Relaxed structures from a DFT study of an O vacancy near the interface of amorphous ZrO2 on amorphous Al2O3

They can include metastable forms and reference structures, such as a clean host or a free molecule. Learned potentials proposed many of the starting structures, and made any amorphous part.

A periodic cell (Al52O157Zr40, charge +2), relaxed in HSE06:
249
Lattice="11 0 0 0 11 0 0 0 23.5601" pbc="T T T"
O 6.478 2.638 0.014
Al 3.252 7.05 0.079
O 0.696 4.482 0.199
Zr 0.02 6.539 0.191
Zr 1.116 9.43 0.34
O 2.281 0.134 0.55
O 9.585 3.073 0.532
O 7.09 7.284 0.518
Zr 4.538 2.265 0.644
O 3.711 5.341 0.576
Zr 8.11 1.765 0.777
Zr 4.56 9.762 0.939
O 10.132 8.275 1.091
Zr 8.07 8.918 1.095
O 1.676 7.541 1.278
O 4.402 7.665 1.383
O 8.612 10.94 1.484
O 7.492 5.045 1.559
O 0.822 1.89 1.694
O 6.335 9.778 1.747
Zr 5.406 5.792 1.868
O 5.162 3.733 2.054
O 10.251 5.852 2.144
Zr 0.049 3.78 2.174
O 0.796 9.819 2.404
O 3.985 1.464 2.49
O 6.931 1.55 2.524
O 3.417 9.833 2.562
Zr 2.029 0.491 2.717
Zr 10.69 8.057 3.086
O 8.55 8.938 3.137
Zr 3.028 7.893 3.238
O 1.586 4.215 3.257
Zr 8.346 5.378 3.324
O 3.961 6.093 3.408
O 6.702 6.698 3.394
Zr 7.595 10.811 3.49
Zr 5.465 2.503 3.647
O 9.528 3.63 3.559
O 1.301 7.108 3.91
O 9.26 0.794 4.208
O 7.018 3.949 4.22
O 9.425 6.977 4.419
O 6.156 9.62 4.43
O 1.39 0.786 4.567
O 4.433 3.803 4.739
Zr 2.722 4.949 4.69
Zr 7.505 7.986 4.89
O 10.957 9.001 4.99
O 6.752 1.448 5.106
Zr 8.559 2.567 5.075
O 3.553 8.486 5.061
Zr 10.633 10.896 5.522
O 8.529 9.731 5.628
O 7.496 6.048 5.795
O 4.317 0.633 5.912
O 2.054 3.346 5.919
Zr 5.837 4.825 6.02
Zr 10.889 7.152 6.094
Zr 4.856 9.572 6.058
O 1.573 5.918 6.154
O 10.16 2.056 6.287
O 10.158 5.154 6.27
O 4.126 5.91 6.428
Zr 2.558 1.433 6.577
O 7.635 3.444 6.714
O 6.54 8.45 6.655
O 1.39 10.882 6.888
O 4.889 3.271 7.179
Zr 0.689 4.171 7.211
Zr 6.03 1.582 7.28
O 1.141 8.101 7.448
Zr 7.866 9.84 7.545
O 10.03 10.492 7.536
Zr 8.474 5.27 7.577
O 7.965 0.911 7.674
Zr 2.88 6.932 7.705
O 9.45 7.274 7.668
O 5.829 10.586 7.801
O 3.816 8.796 7.908
O 6.398 5.268 7.998
O 1.183 2.336 8.098
Zr 9.793 1.665 8.313
O 9.952 3.827 8.448
O 3.522 1.012 8.483
O 1.514 5.482 8.538
Zr 0.737 9.816 8.538
Zr 5.054 4.179 9.046
O 6.054 2.338 9.218
O 4.076 6.042 9.417
O 8.359 9.291 9.447
Zr 4.266 10.074 9.488
O 0.005 0.63 9.639
O 8.548 5.625 9.592
O 3.164 3.631 9.722
Zr 2.126 1.81 9.866
Zr 9.434 7.454 9.935
O 2.188 10.384 9.876
O 9.026 2.18 10.117
O 5.724 8.553 10.101
O 0.05 8.68 10.088
O 2.316 7.433 10.252
Zr 2.125 5.355 10.473
O 5.788 10.99 10.556
O 0.835 3.731 10.682
Zr 9.585 4.095 10.658
O 5.582 4.011 11.071
O 10.606 6.061 11.112
Zr 4.456 7.305 11.069
Zr 5.655 1.883 11.174
Zr 7.229 9.634 11.152
O 3.708 1.542 11.364
O 3.677 9.135 11.448
Zr 10.132 0.87 11.546
O 8.41 7.899 11.584
Zr 1.561 8.969 11.619
O 1.271 1.457 11.798
O 8.13 0.387 11.92
O 8.205 4.453 12.127
O 3.235 5.94 12.179
O 6.151 6.579 12.171
O 10.164 2.768 12.288
Al 6.493 4.846 12.284
O 10.941 10.121 12.318
Al 0.869 3.201 12.414
Al 2.742 1.226 12.906
Al 10.763 6.284 12.89
O 6.431 2.131 13.002
O 1.125 7.458 13.008
Al 7.522 7.37 13.113
O 6.92 9.127 13.129
O 0.677 4.8 13.25
O 2.099 10.479 13.405
Al 8.06 1.35 13.559
O 2.221 2.9 13.561
O 9.079 6.319 13.67
O 4.232 0.652 13.813
O 9.785 0.762 13.837
Al 2.751 6.579 13.82
O 6.6 4.667 14.046
O 3.524 8.194 14.147
Al 0.298 10.685 14.088
Al 8.379 4.575 14.162
Al 3.559 10.02 14.443
Al 5.586 1.525 14.471
O 8.614 2.838 14.469
O 6.995 0.45 14.735
O 4.375 5.888 14.662
Al 6.825 9.669 14.832
Al 1.501 4.077 14.88
O 6.762 7.369 14.899
O 0.801 1.198 15.111
Al 10.176 2.127 15.12
Al 4.88 7.557 15.205
Al 5.391 4.643 15.322
O 1.946 5.817 15.271
O 5.15 9.501 15.434
O 10.781 9.64 15.408
O 10.794 3.831 15.513
O 5.192 2.854 15.572
O 8.191 9.184 15.847
O 8.391 5.219 15.99
O 3.025 10.793 15.96
Al 8.173 7.319 16.114
O 2.35 3.173 16.202
Al 2.143 1.324 16.253
O 9.951 7.08 16.394
O 9.544 1.208 16.506
Al 10.199 5.188 16.636
Al 9.27 10.41 16.579
Al 0.028 8.455 16.692
O 4.322 7.363 16.873
Al 2.211 6.23 17.016
O 5.817 4.891 17.088
Al 4.317 10.318 17.181
Al 5.458 2.443 17.34
O 5.245 0.769 17.391
O 1.595 7.906 17.353
Al 7.607 4.67 17.542
O 7.202 2.86 17.557
O 0.673 5.482 17.566
O 7.335 7.16 17.707
Al 8.434 1.639 17.777
O 10.322 9.691 17.827
O 7.981 10.951 17.888
O 2.429 1.524 17.963
Al 2.494 3.368 17.992
Al 5.596 7.637 18.03
O 9.528 4.385 18.148
O 3.148 5.176 18.107
O 5.508 9.368 18.206
O 2.957 10.057 18.419
O 4.354 3.163 18.613
Al 4.86 4.984 18.659
Al 2.107 8.638 18.889
Al 6.842 10.212 18.972
O 1.125 3.519 19.169
Al 0.1 5.005 19.239
O 7.555 5.106 19.298
O 9.031 2.053 19.354
O 5.307 6.582 19.397
Al 10.657 10.359 19.43
Al 2.64 0.479 19.468
Al 7.93 6.94 19.523
O 9.651 6.892 19.745
O 0.812 0.612 19.779
Al 8.739 3.822 19.821
O 7.492 8.789 19.808
O 0.651 8.97 19.855
O 1.058 6.213 20.192
O 3.009 7.885 20.181
O 6.616 0.372 20.371
Al 0.965 2.283 20.417
O 2.712 1.957 20.502
O 5.287 4.411 20.487
Al 3.934 3.181 20.597
Al 10.97 7.545 20.629
O 9.39 10.758 20.564
Al 8.182 1.255 20.738
O 10.198 4.206 20.766
O 3.73 10.588 20.81
Al 2.635 6.269 21.007
O 7.77 3.021 21.127
Al 5.66 6.034 21.212
O 7.22 6.907 21.305
O 2.921 4.486 21.358
Al 3.916 8.839 21.407
Al 7.152 8.656 21.532
Al 5.183 0.315 21.569
O 5.002 2.193 21.636
Al 6.3 3.419 21.923
O 4.266 6.912 21.955
O 5.581 9.354 21.968
O 0.422 2.404 22.129
O 0.082 8.066 22.344
Al 9.499 10.591 22.303
O 8.418 0.961 22.505
Al 10.302 3.837 22.573
O 8.385 9.268 22.636
O 6.3 5.036 22.665
O 1.9 6.293 22.676
O 9.408 5.512 22.96
Al 2.455 4.507 23.123
O 3.055 8.855 23.05
O 0.02 10.923 23.082
O 4.972 0.41 23.409
Al 7.713 5.765 23.437
Al 1.216 1.497 23.501
O 2.737 2.752 23.505

A periodic cell (Al52O157Zr40, charge +1, net moment 1 μB), relaxed in HSE06:
249
Lattice="11 0 0 0 11 0 0 0 23.5601" pbc="T T T"
Al 7.723 5.68 -0.002
O 0.683 4.513 0.135
Al 3.267 7.124 0.064
Zr 0.011 6.551 0.166
Zr 1.084 9.452 0.357
O 2.288 0.155 0.539
Zr 4.588 2.437 0.494
O 9.585 3.086 0.508
O 3.736 5.392 0.512
O 7.075 7.223 0.556
Zr 8.127 1.776 0.816
Zr 8.037 8.885 1.045
Zr 4.445 10.02 0.956
O 10.084 8.268 1.067
O 1.667 7.548 1.226
O 4.373 7.77 1.385
O 8.587 10.937 1.433
O 7.413 4.969 1.625
O 6.29 9.878 1.593
O 0.83 1.937 1.662
O 4.471 1.052 1.827
Zr 5.359 5.855 1.891
O 4.983 3.696 2.04
O 10.242 5.854 2.106
Zr 10.982 3.819 2.168
O 0.77 9.781 2.373
O 6.999 1.66 2.613
O 3.338 9.884 2.598
Zr 2.005 0.555 2.741
O 1.585 4.31 3.085
Zr 10.657 8.004 3.073
O 8.439 8.932 3.095
Zr 2.982 7.941 3.192
O 3.925 6.148 3.349
Zr 8.248 5.322 3.445
O 6.626 6.695 3.38
Zr 7.409 10.785 3.357
Zr 5.189 2.386 3.634
O 9.464 3.587 3.571
O 1.292 7.048 3.847
O 3.304 1.533 4.02
O 6.925 3.924 4.245
O 8.993 0.649 4.275
O 0.954 0.712 4.447
O 9.387 6.944 4.378
O 6.109 9.624 4.447
Zr 2.648 5.012 4.596
O 4.386 3.904 4.7
Zr 7.463 7.967 4.878
O 10.936 8.929 4.944
Zr 8.338 2.474 5.032
O 3.477 8.472 5.047
O 6.426 1.501 5.171
O 1.824 3.398 5.63
Zr 10.398 10.786 5.552
O 7.523 5.982 5.693
O 8.566 9.515 5.73
Zr 2.314 1.399 5.93
Zr 5.808 4.78 5.997
Zr 10.875 7.151 6.112
Zr 4.768 9.473 6.134
O 1.594 5.94 6.153
O 4.12 0.443 6.288
O 10.029 1.92 6.264
O 10.213 5.166 6.292
O 4.149 5.94 6.429
O 6.476 8.342 6.632
O 7.768 3.46 6.704
O 1.271 10.87 6.764
O 4.898 3.287 7.199
Zr 0.76 4.121 7.208
Zr 5.738 1.428 7.445
Zr 8.516 5.224 7.53
O 1.111 8.101 7.452
O 7.777 0.809 7.617
Zr 7.799 9.713 7.589
O 9.922 10.468 7.606
Zr 2.871 6.907 7.688
O 9.43 7.262 7.675
O 1.614 2.318 7.887
O 3.768 8.747 7.928
O 5.81 10.373 7.911
O 6.442 5.299 7.955
Zr 9.559 1.617 8.244
O 10.045 3.722 8.418
O 1.57 5.439 8.53
Zr 0.751 9.885 8.464
O 4.021 1.008 8.908
Zr 5.136 4.231 9.04
O 6.187 2.422 9.218
O 4.119 6.059 9.432
O 0.024 0.752 9.51
O 8.365 9.234 9.471
Zr 4.328 10.041 9.53
O 8.612 5.56 9.557
Zr 2.279 1.783 9.77
O 3.249 3.642 9.753
O 2.213 10.428 9.794
Zr 9.478 7.423 9.918
O 0.064 8.712 10.035
O 8.961 2.173 10.114
O 5.776 8.507 10.165
O 2.307 7.395 10.266
Zr 2.173 5.322 10.469
O 0.856 3.735 10.647
Zr 9.618 4.051 10.624
O 5.847 10.95 10.684
Zr 5.619 1.886 11.096
O 5.616 4.039 11.071
O 10.633 6.064 11.099
Zr 4.489 7.279 11.088
Zr 7.297 9.608 11.19
O 3.71 1.616 11.449
O 3.666 9.113 11.442
Zr 10.215 0.854 11.455
O 8.462 7.846 11.592
Zr 1.567 8.933 11.56
O 1.308 1.441 11.737
O 8.255 0.313 11.917
O 8.26 4.458 12.144
O 10.197 2.729 12.248
O 3.261 5.915 12.189
O 6.182 6.554 12.207
Al 6.538 4.822 12.288
O 10.981 10.113 12.284
Al 0.902 3.175 12.364
Al 2.745 1.214 12.907
O 6.488 2.085 12.915
Al 10.782 6.271 12.869
O 1.145 7.452 13
Al 7.568 7.338 13.116
O 0.694 4.781 13.22
O 6.976 9.087 13.156
O 2.123 10.47 13.418
Al 8.127 1.319 13.503
O 2.216 2.882 13.555
O 9.115 6.307 13.694
O 4.267 0.629 13.796
O 9.836 0.744 13.841
Al 2.756 6.576 13.795
Al 8.415 4.545 14.142
O 6.624 4.595 14.052
O 3.567 8.172 14.134
Al 0.328 10.668 14.059
Al 5.641 1.513 14.38
O 8.652 2.81 14.443
Al 3.6 10.011 14.424
O 7.034 0.439 14.703
O 4.397 5.833 14.658
Al 1.514 4.082 14.842
Al 6.853 9.661 14.832
O 6.776 7.323 14.91
O 0.848 1.184 15.093
Al 10.221 2.113 15.086
O 1.96 5.822 15.244
Al 4.905 7.505 15.181
Al 5.406 4.578 15.315
O 5.179 9.478 15.44
O 10.806 9.63 15.393
O 10.819 3.827 15.495
O 5.242 2.755 15.597
O 8.215 9.169 15.845
O 3.109 10.836 15.946
O 8.42 5.199 15.986
Al 8.185 7.305 16.105
Al 2.185 1.345 16.212
O 2.385 3.187 16.166
O 9.96 7.073 16.404
O 9.626 1.214 16.497
Al 9.311 10.414 16.542
Al 10.236 5.189 16.616
Al 0.041 8.446 16.684
O 4.267 7.298 16.838
Al 2.289 6.247 16.981
O 5.836 4.865 17.069
Al 4.317 10.301 17.186
O 1.607 7.904 17.343
Al 5.52 2.362 17.372
Al 7.622 4.678 17.527
O 0.728 5.481 17.529
O 5.354 0.671 17.619
O 7.25 2.851 17.568
O 7.309 7.144 17.684
Al 8.519 1.658 17.757
O 10.34 9.69 17.811
O 8.019 10.982 17.816
O 2.483 1.54 17.923
Al 2.516 3.378 17.955
Al 5.555 7.575 17.997
O 9.579 4.406 18.143
O 3.177 5.141 18.082
O 5.455 9.292 18.17
O 2.925 10.067 18.38
O 4.401 3.13 18.61
Al 4.882 4.933 18.637
Al 6.754 10.312 18.805
Al 2.096 8.648 18.878
O 1.153 3.514 19.141
Al 0.155 5.006 19.199
O 9.122 2.063 19.334
O 7.581 5.126 19.277
Al 2.627 0.499 19.419
O 5.262 6.529 19.368
Al 10.654 10.366 19.414
Al 7.92 7.007 19.483
O 0.812 0.631 19.721
O 9.628 6.981 19.729
O 7.465 8.905 19.703
Al 8.786 3.849 19.788
O 0.661 8.994 19.857
O 1.067 6.251 20.149
O 3.025 7.924 20.167
O 6.64 0.449 20.26
Al 0.951 2.287 20.394
O 2.709 1.966 20.484
O 5.318 4.375 20.503
Al 3.925 3.188 20.6
Al 10.961 7.57 20.617
O 9.411 10.773 20.57
Al 8.235 1.263 20.705
O 10.233 4.247 20.743
O 3.728 10.616 20.733
Al 2.647 6.313 20.977
O 7.807 3.022 21.058
Al 5.678 6.054 21.195
O 7.156 7.022 21.2
O 2.943 4.53 21.32
Al 5.219 0.323 21.373
Al 7.148 8.765 21.421
Al 3.92 8.88 21.406
O 4.998 2.162 21.67
Al 6.353 3.435 21.849
O 4.307 6.986 21.936
O 5.592 9.52 21.932
O 0.399 2.4 22.095
O 0.055 8.075 22.328
Al 9.484 10.615 22.317
O 8.405 0.986 22.488
Al 10.307 3.854 22.55
O 6.375 5.042 22.608
O 1.922 6.345 22.635
O 8.36 9.28 22.596
O 9.379 5.504 22.957
O 3.062 8.937 23.033
Al 2.439 4.564 23.093
O 0.009 10.944 23.083
O 2.706 2.796 23.429
Al 1.229 1.54 23.488
O 6.534 2.626 23.499

A periodic cell (Al52O157Zr40), relaxed in HSE06:
249
Lattice="11 0 0 0 11 0 0 0 23.5601" pbc="T T T"
O 0.69 4.502 0.144
Al 3.273 7.119 0.073
Zr 0.017 6.547 0.166
Zr 4.602 2.245 0.368
Zr 1.108 9.453 0.372
O 2.288 0.161 0.546
O 9.596 3.087 0.516
O 3.715 5.388 0.532
O 7.149 7.261 0.491
Zr 8.128 1.787 0.818
Zr 4.505 10.049 0.919
O 10.111 8.267 1.071
Zr 8.074 8.896 1.051
O 1.665 7.544 1.245
O 4.393 7.72 1.387
O 8.603 10.952 1.439
O 7.416 4.979 1.593
O 6.321 9.858 1.627
O 0.837 1.931 1.668
O 4.459 1.004 1.889
Zr 5.324 5.759 1.879
O 4.975 3.643 1.996
O 10.233 5.844 2.107
Zr 10.991 3.802 2.167
O 0.762 9.794 2.377
O 7.013 1.662 2.63
O 3.326 9.853 2.561
Zr 2.046 0.541 2.732
O 1.585 4.31 3.098
Zr 10.691 8.007 3.074
O 8.47 8.941 3.106
Zr 3.022 7.927 3.168
Zr 7.416 10.78 3.35
Zr 8.265 5.337 3.4
O 3.947 6.117 3.362
O 6.657 6.694 3.363
Zr 5.171 2.386 3.57
O 9.466 3.579 3.558
O 1.32 7.05 3.849
O 3.294 1.54 4.039
O 6.936 3.944 4.221
O 8.993 0.652 4.286
O 0.967 0.702 4.449
O 9.405 6.945 4.379
O 6.123 9.63 4.456
Zr 2.653 5.011 4.599
O 4.392 3.898 4.691
Zr 7.471 7.959 4.866
Zr 8.325 2.482 5.014
O 3.506 8.459 5.04
O 10.954 8.931 4.952
O 6.417 1.527 5.192
Zr 10.406 10.789 5.543
O 1.827 3.401 5.644
O 7.52 5.996 5.708
O 8.581 9.505 5.735
Zr 2.316 1.402 5.922
Zr 5.821 4.759 5.975
Zr 10.873 7.154 6.113
Zr 4.777 9.472 6.128
O 1.59 5.941 6.157
O 4.12 0.439 6.296
O 10.029 1.934 6.264
O 10.209 5.171 6.297
O 4.149 5.925 6.433
O 6.483 8.349 6.633
O 7.749 3.477 6.689
O 1.276 10.877 6.774
O 4.887 3.287 7.192
Zr 0.754 4.126 7.21
Zr 5.749 1.436 7.411
Zr 8.506 5.236 7.526
O 1.115 8.103 7.455
O 7.786 0.814 7.611
Zr 7.804 9.716 7.582
O 9.928 10.473 7.606
Zr 2.878 6.904 7.676
O 9.433 7.27 7.684
O 1.596 2.326 7.904
O 3.772 8.746 7.93
O 5.815 10.385 7.915
O 6.437 5.301 7.953
Zr 9.567 1.616 8.236
O 10.035 3.729 8.42
O 1.568 5.447 8.533
Zr 0.753 9.884 8.46
O 4.016 1.018 8.922
Zr 5.128 4.236 9.022
O 6.184 2.43 9.204
O 4.109 6.066 9.431
O 0.023 0.75 9.516
O 8.363 9.242 9.473
Zr 4.327 10.05 9.523
O 8.606 5.57 9.558
Zr 2.273 1.785 9.771
O 3.243 3.646 9.76
O 2.211 10.428 9.797
Zr 9.474 7.431 9.919
O 0.062 8.716 10.042
O 8.96 2.175 10.108
O 5.77 8.514 10.165
O 2.302 7.401 10.288
Zr 2.17 5.327 10.47
Zr 9.614 4.055 10.613
O 0.847 3.747 10.653
O 5.838 10.957 10.693
Zr 5.606 1.898 11.078
O 5.615 4.052 11.056
O 10.628 6.072 11.1
Zr 4.477 7.289 11.087
Zr 7.29 9.616 11.188
O 3.663 9.123 11.448
Zr 10.209 0.859 11.453
O 3.703 1.629 11.464
O 8.455 7.856 11.595
Zr 1.562 8.942 11.566
O 1.298 1.45 11.741
O 8.248 0.321 11.915
O 8.256 4.468 12.134
O 10.183 2.735 12.242
O 3.257 5.919 12.199
O 6.176 6.57 12.2
Al 6.537 4.838 12.269
O 10.969 10.118 12.291
Al 0.886 3.183 12.369
Al 2.735 1.225 12.915
O 6.472 2.095 12.902
Al 10.778 6.278 12.87
O 1.14 7.457 13.009
Al 7.559 7.35 13.118
O 0.675 4.783 13.231
O 6.971 9.101 13.158
O 2.108 10.486 13.421
Al 8.115 1.336 13.492
O 2.193 2.884 13.566
O 9.11 6.316 13.69
O 4.243 0.649 13.826
O 9.825 0.759 13.842
Al 2.756 6.586 13.808
O 6.622 4.629 14.034
Al 8.409 4.56 14.13
O 3.55 8.191 14.146
Al 0.312 10.678 14.068
Al 5.628 1.538 14.38
O 8.64 2.825 14.437
Al 3.579 10.024 14.438
O 7.026 0.464 14.695
O 4.389 5.872 14.666
Al 6.846 9.692 14.829
Al 1.5 4.075 14.854
O 6.775 7.332 14.908
O 0.822 1.185 15.123
Al 10.197 2.114 15.101
Al 4.904 7.543 15.193
Al 5.41 4.623 15.301
O 1.95 5.818 15.252
O 5.177 9.501 15.434
O 10.79 9.634 15.395
O 10.805 3.826 15.505
O 5.228 2.818 15.554
O 8.2 9.185 15.845
O 8.408 5.209 15.98
O 3.061 10.803 15.962
Al 8.179 7.319 16.105
Al 2.168 1.33 16.24
O 2.369 3.18 16.182
O 9.953 7.083 16.4
O 9.569 1.213 16.5
Al 10.212 5.187 16.62
Al 9.282 10.418 16.565
Al 0.032 8.459 16.687
O 4.311 7.359 16.855
Al 2.233 6.239 16.992
O 5.83 4.882 17.064
Al 4.325 10.321 17.188
Al 5.482 2.422 17.331
O 1.6 7.91 17.343
O 5.279 0.748 17.493
O 7.222 2.857 17.548
Al 7.617 4.667 17.52
O 0.692 5.487 17.543
O 7.326 7.172 17.691
Al 8.464 1.649 17.769
O 10.332 9.705 17.817
O 2.463 1.534 17.947
O 7.985 10.97 17.86
Al 2.513 3.375 17.97
Al 5.586 7.635 18.012
O 9.555 4.383 18.13
O 3.161 5.171 18.076
O 5.496 9.357 18.2
O 2.949 10.063 18.402
O 4.377 3.168 18.595
Al 4.871 4.98 18.632
Al 2.104 8.648 18.882
Al 6.81 10.269 18.937
O 1.143 3.523 19.148
Al 0.126 5.013 19.219
O 9.075 2.059 19.338
O 7.574 5.121 19.262
O 5.282 6.576 19.367
Al 10.666 10.373 19.425
Al 2.667 0.49 19.456
Al 7.937 6.976 19.489
O 9.657 6.915 19.702
O 0.836 0.619 19.753
Al 8.768 3.839 19.787
O 7.512 8.853 19.759
O 0.652 8.979 19.843
O 1.073 6.236 20.16
O 3.015 7.916 20.174
O 6.623 0.412 20.361
Al 0.973 2.286 20.399
O 2.726 1.978 20.482
O 5.308 4.418 20.469
Al 3.931 3.214 20.59
Al 10.965 7.553 20.612
O 9.41 10.781 20.561
Al 8.206 1.27 20.731
O 10.216 4.235 20.74
O 3.755 10.608 20.772
Al 2.644 6.307 21
O 7.782 3.037 21.062
Al 5.671 6.065 21.192
O 7.199 6.963 21.213
O 2.934 4.526 21.331
Al 3.92 8.869 21.411
Al 7.166 8.7 21.481
Al 5.207 0.294 21.609
O 4.989 2.242 21.675
Al 6.34 3.463 21.866
O 4.285 6.953 21.935
O 5.595 9.389 21.951
O 0.405 2.403 22.094
O 0.044 8.054 22.318
Al 9.505 10.629 22.308
O 8.46 1.018 22.496
Al 10.311 3.848 22.554
O 6.343 5.062 22.62
O 8.386 9.3 22.6
O 1.917 6.337 22.654
O 9.39 5.491 22.948
O 3.058 8.92 23.04
Al 2.451 4.539 23.11
O 0.035 10.934 23.069
O 2.713 2.771 23.427
Al 1.233 1.537 23.491
O 6.55 2.654 23.506
Al 7.727 5.696 23.526
